Relaxed structures from a DFT study of As on N's site in InAl7N8 (Cm)

They can include metastable forms and reference structures, such as a clean host or a free molecule. Learned potentials proposed many of the starting structures, and made any amorphous part.

A periodic cell (Al28AsIn4N31, charge -2), relaxed in DD-RSH-CAM:
64
Lattice="-5.0701 6.3149 5.4776 5.0701 6.3149 -5.4776 -5.1002 6.3149 -5.4806" pbc="T T T"
Al -0.018 11.027 -8.147
N -0.736 9.449 -7.404
Al -2.501 12.629 -7.286
N -0.594 12.629 -7.271
Al -2.618 9.418 -7.249
Al -2.618 15.84 -7.249
In 0.058 9.401 -5.475
N 2.147 9.543 -5.454
In -5.053 12.629 -5.457
N -2.952 12.629 -5.46
Al -0.651 6.314 -5.375
As 1.755 6.316 -5.444
Al -5.099 9.437 -5.433
N -3.17 9.455 -5.44
Al -0.036 12.629 -5.423
Al -5.099 15.821 -5.433
N -3.17 15.803 -5.439
N -2.562 6.314 -5.346
Al -2.504 11.021 -4.561
Al -2.504 14.237 -4.561
N -5.751 10.935 -4.496
N -0.632 11.108 -4.532
N -5.751 14.323 -4.496
Al -2.59 7.933 -4.435
N -5.683 8.023 -4.395
N -5.682 17.236 -4.396
N -0.74 7.904 -4.337
Al 2.659 8.125 -4.347
N -3.251 10.955 -2.816
N -3.251 14.303 -2.816
Al -0.007 4.725 -2.674
Al -5.088 7.917 -2.669
Al -0.007 7.903 -2.674
Al -5.161 11.044 -2.738
Al -0.026 11.082 -2.738
Al -5.161 14.215 -2.739
N -3.195 4.719 -2.633
N 1.913 4.702 -2.602
N -3.195 7.91 -2.633
N 1.913 7.927 -2.602
N -0.898 12.629 -2.31
Al -2.652 12.629 -2.181
N -0.688 6.314 -1.927
N -5.806 9.495 -1.926
N -5.809 12.629 -1.912
Al -2.496 3.137 -1.806
N -0.589 3.132 -1.786
Al -2.585 6.314 -1.793
Al -2.496 9.492 -1.806
N -0.589 9.497 -1.786
Al -7.77 12.629 -1.77
In -0.032 12.63 -0.188
N -3.148 6.314 0.04
N -2.922 9.4 0.024
In -5.012 9.543 0.003
N -5.702 7.835 0.946
Al -2.518 4.775 0.958
Al -2.518 7.853 0.958
Al -7.66 11.01 1.043
Al -2.41 10.818 1.131
N -5.81 11.039 1.141
N -3.181 4.726 2.732
Al -5.096 7.861 2.74
N -3.18 7.903 2.732

A periodic cell (Al28AsIn4N31, charge +2), relaxed in DD-RSH-CAM:
64
Lattice="-5.0701 6.3149 5.4776 5.0701 6.3149 -5.4776 -5.1002 6.3149 -5.4806" pbc="T T T"
Al -0.016 11.036 -8.042
N -0.723 9.44 -7.418
Al -2.483 12.642 -7.279
N -0.587 12.652 -7.276
Al -2.614 15.827 -7.262
Al -2.606 9.4 -7.231
Al -0.91 6.4 -5.502
In 4.938 6.384 -5.53
In 0.023 9.44 -5.464
N -3.227 9.46 -5.453
N 2.127 9.501 -5.475
In -5.065 12.609 -5.501
N -2.964 12.634 -5.467
N -3.189 15.76 -5.471
As 1.694 6.132 -5.311
Al -2.546 11.027 -4.59
Al -2.525 14.228 -4.572
N -5.777 10.953 -4.481
N -0.673 11.166 -4.502
N -5.746 14.285 -4.476
N -0.843 7.881 -4.428
N -5.719 8.045 -4.441
Al -2.689 7.988 -4.429
N -5.404 17.216 -4.442
Al 2.586 8.125 -4.326
N -3.21 10.981 -2.809
Al -0.036 11.044 -2.767
N -3.182 14.243 -2.779
N -3.184 4.716 -2.654
Al 0.153 4.813 -2.741
Al -5.101 7.931 -2.667
Al -0.039 7.878 -2.748
Al -5.136 11.043 -2.744
Al -5.107 14.214 -2.738
N 2.05 4.686 -2.602
N -3.218 7.909 -2.645
N 1.889 7.928 -2.617
Al -2.601 12.591 -2.12
N -0.683 6.301 -1.991
Al -7.705 12.608 -1.954
N -0.716 12.647 -2.018
N -0.561 3.211 -1.882
N -5.801 9.504 -1.923
N -5.814 12.644 -1.895
Al -2.474 3.151 -1.836
Al -2.574 6.312 -1.816
Al -2.489 9.476 -1.819
N -0.591 9.476 -1.842
Al -0.042 3.207 0.007
Al -5.1 6.341 0.045
N -3.156 6.296 0.019
N -2.845 9.377 0.032
Al -0.023 9.352 -0.045
In -4.966 9.544 -0.013
N -7.979 12.59 0.025
N -4.979 11.476 0.849
Al -2.54 4.76 0.929
Al -2.514 7.809 0.946
N -5.719 7.865 0.967
Al -8.344 10.989 0.987
Al -2.221 10.704 1.18
N -3.211 4.724 2.732
Al -5.093 7.928 2.706
N -3.2 7.878 2.745

A periodic cell (Al28AsIn4N31, charge +3, net moment 3 μB), relaxed in DD-RSH-CAM:
64
Lattice="-5.0701 6.3149 5.4776 5.0701 6.3149 -5.4776 -5.1002 6.3149 -5.4806" pbc="T T T"
Al 0.01 11.036 -8.139
N -0.733 9.464 -7.436
Al -2.614 9.426 -7.253
Al -2.493 12.628 -7.3
N -0.59 12.628 -7.291
Al -2.614 15.83 -7.253
N -2.893 6.313 -5.476
Al -0.904 6.313 -5.454
In 0.006 9.447 -5.483
Al -5.094 9.508 -5.471
N -3.181 9.47 -5.459
N 2.116 9.499 -5.468
In -5.075 12.628 -5.49
N -2.969 12.628 -5.48
Al -5.094 15.748 -5.471
N -3.181 15.786 -5.459
As 1.635 6.313 -5.44
Al -0.04 12.628 -5.439
Al -2.532 11.026 -4.603
Al -2.532 14.23 -4.602
Al -2.648 7.976 -4.451
N -5.76 10.94 -4.479
N -0.668 11.148 -4.479
N -5.76 14.316 -4.479
N -0.758 7.828 -4.434
N -5.635 8.02 -4.446
N -5.635 17.236 -4.447
Al 2.753 8.287 -4.271
N -3.179 11.017 -2.772
Al 0.007 11.024 -2.756
N -3.179 14.239 -2.772
N -3.178 4.706 -2.66
N 1.91 4.722 -2.679
Al -0.029 4.755 -2.72
Al -5.06 7.905 -2.661
N -3.178 7.921 -2.66
Al -0.029 7.871 -2.719
N 1.911 7.905 -2.679
Al -5.116 11.028 -2.742
Al -5.116 14.228 -2.742
Al -2.423 12.628 -2.299
N -0.695 6.313 -1.959
N -5.803 9.477 -1.959
N -0.625 12.628 -1.988
Al -7.688 12.628 -1.939
N -5.75 12.628 -1.859
Al -2.472 3.145 -1.821
N -0.569 3.154 -1.818
Al -2.58 6.313 -1.814
Al -2.471 9.481 -1.821
N -0.569 9.472 -1.819
N -3.162 6.313 0.015
N -2.954 9.443 0.009
In -5.065 9.494 -0.005
In -0.001 12.628 -0.008
Al -2.525 4.792 0.927
Al -2.525 7.834 0.927
N -5.738 7.794 0.999
Al -7.719 10.965 1.027
N -5.829 11.114 1.043
Al -2.318 10.654 1.207
N -3.17 4.729 2.73
Al -5.063 7.918 2.721
N -3.17 7.897 2.73
